Relaxed surfaces of Ni3Mg8Mn2O13 (P1)

Miller indices refer to the conventional cell with roughly a = 5.2 Å, b = 6.7 Å, c = 7.9 Å, alpha = 115.0°, beta = 96.3°, gamma = 82.6°. A slab's termination, or an adsorbate's site, needn't be the most stable one. Unless it was free, the lattice is the bulk crystal's, which may come from another functional.

A (-211) slab (40 Mg, 10 Mn, 15 Ni and 65 O atoms, net moment 10 μB), relaxed in r2SCAN+U with the first 26 atoms held:
130
Lattice="9.4665 0 0 0.9701 12.3319 0 0 0 22.9256" pbc="T T F"
Ni 6.643 0.964 11.446
O 2.862 3.746 11.442
Mn 1.879 5.696 11.449
O 3.84 6.674 11.448
Mg 9.468 9.49 11.443
Ni 6.631 10.428 11.449
O 8.533 11.385 11.4
Mg 0.003 0.005 11.466
O 4.723 0.008 11.465
O 1.902 0.955 11.526
Mg 3.797 1.9 11.482
O 8.54 1.893 11.465
O 5.68 2.846 11.458
Mg 0.959 2.851 11.481
Mg 7.563 3.78 11.463
O 9.436 4.649 11.477
Mg 4.72 4.752 11.453
O 6.589 5.663 11.484
Mn 8.553 6.613 11.473
Mg 5.705 7.59 11.483
O 0.987 7.675 11.465
Mg 2.858 8.55 11.462
O 7.572 8.575 11.473
O 4.738 9.487 11.474
O 1.888 10.442 11.466
Ni 3.785 11.367 11.491
O 4.729 0.012 7.153
O 1.903 0.944 7.179
O 5.702 2.834 7.25
O 2.85 3.78 7.236
O 9.502 4.698 7.185
O 6.614 5.606 7.208
O 3.771 6.622 7.225
Mn 8.533 6.643 7.152
O 1.004 7.63 7.194
Mn 5.701 7.573 7.168
O 7.602 8.611 7.197
O 4.722 9.527 7.235
Mg 6.617 10.454 7.244
O 8.522 11.402 7.244
Mg 6.647 0.964 7.257
Ni 3.809 1.901 7.274
O 8.539 1.897 7.251
Mg 0.968 2.824 7.261
Mg 7.599 3.783 7.297
Mg 4.729 4.702 7.283
Mg 1.897 5.697 7.258
Mg 2.861 8.561 7.283
Mg 9.488 9.522 7.276
O 1.895 10.454 7.261
Ni 3.783 11.393 7.265
Ni 10.421 12.33 7.303
Mn 4.72 0.002 9.327
Mn 1.921 0.924 9.334
O 6.676 0.984 9.343
Mg 2.828 3.798 9.333
Ni 9.464 4.739 9.317
O 1.901 5.696 9.29
Ni 6.621 5.683 9.345
O 8.531 6.647 9.311
Mg 3.815 6.651 9.337
Ni 0.973 7.604 9.318
Mg 7.592 8.528 9.339
O 9.475 9.486 9.35
O 6.661 10.384 9.331
Mg 8.516 11.394 9.341
Mg 8.539 1.898 9.36
O 3.817 1.981 9.36
O 0.936 2.877 9.357
Mg 5.694 2.857 9.356
O 7.575 3.793 9.363
O 4.721 4.75 9.358
O 5.704 7.595 9.377
O 2.872 8.535 9.357
Mg 4.762 9.484 9.359
Mg 1.896 10.419 9.356
O 3.773 11.291 9.364
O 10.392 12.309 9.375
O 0.037 0.028 13.554
Mg 1.907 0.946 13.591
O 6.651 1.034 13.58
O 3.775 1.936 13.584
Mg 8.523 1.911 13.572
O 0.94 2.846 13.58
Mg 5.667 2.857 13.577
Ni 2.834 3.799 13.597
O 7.556 3.802 13.576
O 4.73 4.748 13.554
Ni 9.457 4.73 13.619
O 1.891 5.699 13.617
Mg 6.63 5.695 13.594
Ni 3.804 6.65 13.586
O 8.536 6.647 13.632
Mg 0.97 7.586 13.604
O 5.705 7.586 13.571
O 2.845 8.541 13.569
Mg 7.596 8.542 13.588
O 9.5 9.442 13.555
Mg 4.727 9.473 13.574
O 6.606 10.343 13.58
Mg 1.89 10.442 13.576
O 3.756 11.353 13.588
Mn 8.51 11.39 13.586
Mn 5.719 12.309 13.598
Ni 0.01 -0.001 15.626
Mg 0.932 2.811 15.649
Mg 7.571 3.796 15.648
Mg 5.69 7.628 15.645
Mg 2.822 8.561 15.647
Ni 9.464 9.508 15.643
O 1.906 0.932 15.681
Mg 6.65 0.939 15.696
Mg 3.795 1.888 15.664
O 8.529 1.887 15.681
O 5.706 2.808 15.706
O 2.815 3.716 15.744
O 9.429 4.716 15.739
O 6.664 5.726 15.704
O 3.807 6.723 15.725
Mg 8.534 6.66 15.678
O 0.933 7.634 15.708
O 7.574 8.559 15.685
O 4.726 9.498 15.686
O 1.892 10.445 15.672
Ni 6.627 10.425 15.667
Mg 3.8 11.379 15.674
Mn 4.726 4.755 15.752
Mn 1.902 5.678 15.775
O 8.528 11.388 15.751
O 5.704 12.328 15.779

A (13-2) slab (40 Mg, 10 Mn, 15 Ni and 65 O atoms, net moment 10 μB), relaxed in r2SCAN+U with the first 26 atoms held:
130
Lattice="9.4835 0 0 -0.9443 12.317 0 0 0 22.9266" pbc="T T F"
O 4.767 0.047 11.397
O 0.941 1.892 11.422
O 2.836 5.66 11.445
Mg 0.952 6.605 11.445
Mn 6.644 8.494 11.448
Mg 9.47 0.009 11.467
Mg 2.832 0.954 11.463
O 7.591 0.951 11.474
Mg 5.695 1.893 11.452
O 3.797 2.828 11.46
Mg 8.524 2.85 11.461
Mg 1.91 3.76 11.452
O 6.625 3.776 11.456
O 0.017 4.712 11.512
Mg 4.733 4.709 11.468
Ni 7.594 5.655 11.462
O 5.645 6.561 11.529
O 8.591 7.537 11.457
Ni 3.758 7.558 11.467
O 1.855 8.478 11.467
Mg 0.003 9.472 11.459
O 4.74 9.462 11.451
Mn 2.842 10.423 11.496
O 7.627 10.452 11.451
O 0.9 11.398 11.46
Ni 5.717 11.371 11.455
Mn 2.84 0.923 7.141
O 0.033 4.791 7.125
O 5.687 6.641 7.138
O 7.558 0.895 7.231
O 0.948 1.892 7.238
Mn 8.545 2.836 7.165
O 3.819 2.875 7.217
O 6.604 3.815 7.22
O 8.541 7.581 7.22
O 1.896 8.526 7.227
O 4.751 9.465 7.235
O 7.588 10.41 7.229
O 0.912 11.323 7.241
O 3.841 12.291 7.226
Mg 5.698 1.899 7.28
Ni 1.928 3.814 7.282
Mg 4.729 4.751 7.27
O 2.858 5.704 7.256
Mg 7.577 5.7 7.254
Mg 0.962 6.64 7.268
Mg 3.791 7.609 7.253
Mg 6.652 8.518 7.25
Mg 0.003 9.472 7.277
Ni 2.853 10.401 7.271
Mg 5.695 11.342 7.255
Ni 8.507 12.286 7.295
Mg 7.583 0.933 9.346
Ni 0.956 1.871 9.331
O 5.683 1.875 9.342
Mg 3.793 2.809 9.324
O 1.955 3.758 9.347
Ni 6.614 3.77 9.338
Mn -0.003 4.697 9.311
Mg 2.853 5.693 9.35
O 7.588 5.681 9.339
O 0.986 6.664 9.348
Ni 8.562 7.587 9.333
Mg 1.887 8.54 9.347
O 6.661 8.581 9.29
Mg 4.732 9.487 9.34
O 2.84 10.425 9.315
Mg 7.594 10.422 9.345
Mg 0.947 11.393 9.324
Mg 3.801 12.299 9.324
O 2.859 0.926 9.375
O 8.492 2.78 9.382
O 4.702 4.689 9.358
Mn 5.687 6.635 9.361
O 3.749 7.618 9.353
O 0.013 9.49 9.366
O 5.695 11.358 9.353
O 8.527 12.303 9.351
O 1.919 3.828 13.544
O 2.84 0.926 13.573
Mg 7.582 0.936 13.567
Mn 0.95 1.9 13.631
O 5.722 1.922 13.561
Ni 3.807 2.844 13.579
O 8.479 2.861 13.57
Mg 6.626 3.803 13.583
Mg -0.013 4.736 13.594
O 4.743 4.738 13.581
Mg 2.844 5.669 13.572
O 7.581 5.677 13.561
O 0.95 6.615 13.571
Mg 5.689 6.63 13.587
Mg 8.541 7.534 13.584
O 3.784 7.563 13.569
Mg 1.892 8.498 13.574
O 6.658 8.498 13.628
O -0.012 9.438 13.556
Ni 4.752 9.438 13.593
O 2.813 10.345 13.636
Mg 7.592 10.39 13.565
Ni 0.915 11.341 13.585
O 5.743 11.315 13.569
Mn 3.805 12.281 13.57
O 8.496 12.265 13.574
Ni 2.851 0.902 15.649
Mg 5.682 1.86 15.647
Ni 8.487 2.796 15.637
Mg 4.73 4.728 15.639
Ni 0.969 6.641 15.629
Mg 0.009 9.452 15.636
O 7.568 0.914 15.663
O 3.82 2.791 15.687
O 6.598 3.737 15.702
O -0.009 4.704 15.68
O 2.864 5.714 15.69
O 5.648 6.642 15.708
Mg 3.776 7.588 15.655
O 8.567 7.6 15.694
O 1.896 8.52 15.691
Mg 6.632 8.525 15.666
O 4.741 9.465 15.716
Mg 2.842 10.418 15.669
O 7.592 10.4 15.706
O 0.949 11.349 15.684
Mg 5.701 11.33 15.654
Mg 8.528 12.282 15.658
O 0.904 1.813 15.795
Mn 1.888 3.753 15.772
Mn 7.589 5.668 15.793
O 3.806 12.286 15.773

A (103) slab (40 Mg, 10 Mn, 15 Ni and 65 O atoms, net moment 10 μB), relaxed in r2SCAN+U with the first 26 atoms held:
130
Lattice="6.7012 0 0 1.3528 17.4263 0 0 0 22.9354" pbc="T T F"
O 2.666 1.331 11.42
Ni 3.336 3.335 11.447
O 4.071 5.34 11.399
O 6.699 0.007 11.489
Mg 4.684 0.681 11.454
Mg 0.657 2.003 11.485
O 5.341 2.685 11.464
O 1.308 3.975 11.485
Mg 6.015 4.687 11.484
Mn 2.031 6.024 11.482
O 6.651 6.718 11.477
Ni 4.687 7.399 11.459
O 2.662 8.056 11.47
Mg 7.36 8.707 11.483
O 5.409 9.4 11.468
Mn 3.336 10.084 11.455
O 1.273 10.755 11.537
Mg 6.023 11.429 11.462
O 4.031 12.138 11.468
Ni 2.005 12.765 11.495
O 6.698 13.423 11.471
Mg 4.675 14.103 11.459
O 2.673 14.776 11.527
Mg 7.36 15.432 11.483
O 5.342 16.101 11.456
Mg 3.346 16.767 11.481
O 2.734 14.718 7.141
O 6.688 0 7.233
O 2.72 1.357 7.238
Mn 0.665 2.041 7.162
O 5.315 2.712 7.247
O 1.361 4.08 7.233
O 4.023 5.382 7.248
O 6.689 6.713 7.249
O 2.674 8.041 7.206
O 5.371 9.379 7.235
O 1.338 10.704 7.162
O 4.012 12.061 7.233
O 6.69 13.353 7.249
Mn 7.399 15.392 7.166
O 5.324 16.106 7.246
Mg 4.671 0.672 7.296
Mg 3.367 3.392 7.27
Ni 6.026 4.719 7.309
Mg 1.989 6.052 7.268
Mg 4.689 7.37 7.278
Mg 7.368 8.702 7.28
Mg 3.355 10.055 7.254
Mg 6.035 11.378 7.284
Ni 2.015 12.701 7.271
Mg 4.68 14.068 7.277
Ni 3.371 16.782 7.288
Mg 2.651 1.372 9.343
O 3.338 3.365 9.348
Mg 4.019 5.372 9.344
O 1.997 6.021 9.313
Ni 2.677 8.021 9.325
O 3.405 10.025 9.291
Ni 4.028 12.087 9.338
Mn 2.664 14.774 9.32
Mg 5.372 16.114 9.344
Ni 6.688 0.026 9.355
O 4.679 0.692 9.361
O 0.656 2.039 9.387
Mg 5.357 2.689 9.352
Mg 1.334 4.02 9.352
O 6.038 4.695 9.374
Mg 6.694 6.69 9.365
O 4.683 7.372 9.355
O 7.347 8.657 9.369
Mg 5.35 9.374 9.36
Mn 1.363 10.706 9.359
O 5.991 11.405 9.366
O 1.998 12.741 9.356
Mg 6.695 13.406 9.361
O 4.741 14.089 9.357
O 7.315 15.438 9.394
O 3.372 16.827 9.356
O 4.73 0.656 13.546
Mg 6.668 0.004 13.602
Mn 2.702 1.33 13.619
O 0.619 2.028 13.587
Ni 5.352 2.703 13.586
O 3.324 3.37 13.586
Mg 1.318 4.02 13.595
O 6.07 4.716 13.575
Mn 4.001 5.401 13.58
O 1.94 6.07 13.645
Mg 6.689 6.742 13.586
O 4.693 7.456 13.583
Ni 2.664 8.079 13.619
O 7.356 8.736 13.579
Mg 5.339 9.416 13.578
O 3.343 10.088 13.633
Mg 1.327 10.742 13.601
O 6.004 11.413 13.57
Mg 4.007 12.088 13.601
O 2.004 12.744 13.596
Mg 6.688 13.42 13.586
O 4.683 14.066 13.558
Mg 2.683 14.734 13.601
O 7.357 15.417 13.575
Ni 5.346 16.072 13.589
O 3.316 16.713 13.593
Ni 6.02 11.377 15.632
Ni 7.367 15.43 15.63
O 0.02 0.01 15.699
Mg 0.659 2.054 15.665
O 5.352 2.761 15.702
Ni 3.324 3.395 15.674
O 1.324 4.046 15.696
Mg 6 4.73 15.658
Mg 1.989 6.052 15.691
O 6.671 6.731 15.707
Mg 4.673 7.404 15.676
O 2.668 8.066 15.739
Mg 7.354 8.737 15.656
O 5.351 9.394 15.697
Mg 3.349 10.057 15.678
O 1.318 10.73 15.696
O 3.986 12.033 15.716
Mg 1.974 12.736 15.678
O 6.733 13.387 15.682
O 2.625 14.754 15.706
O 5.341 16.092 15.706
Mg 3.319 16.742 15.671
Mn 4.671 0.704 15.767
O 2.613 1.374 15.803
O 4.003 5.402 15.785
Mn 4.705 14.053 15.781
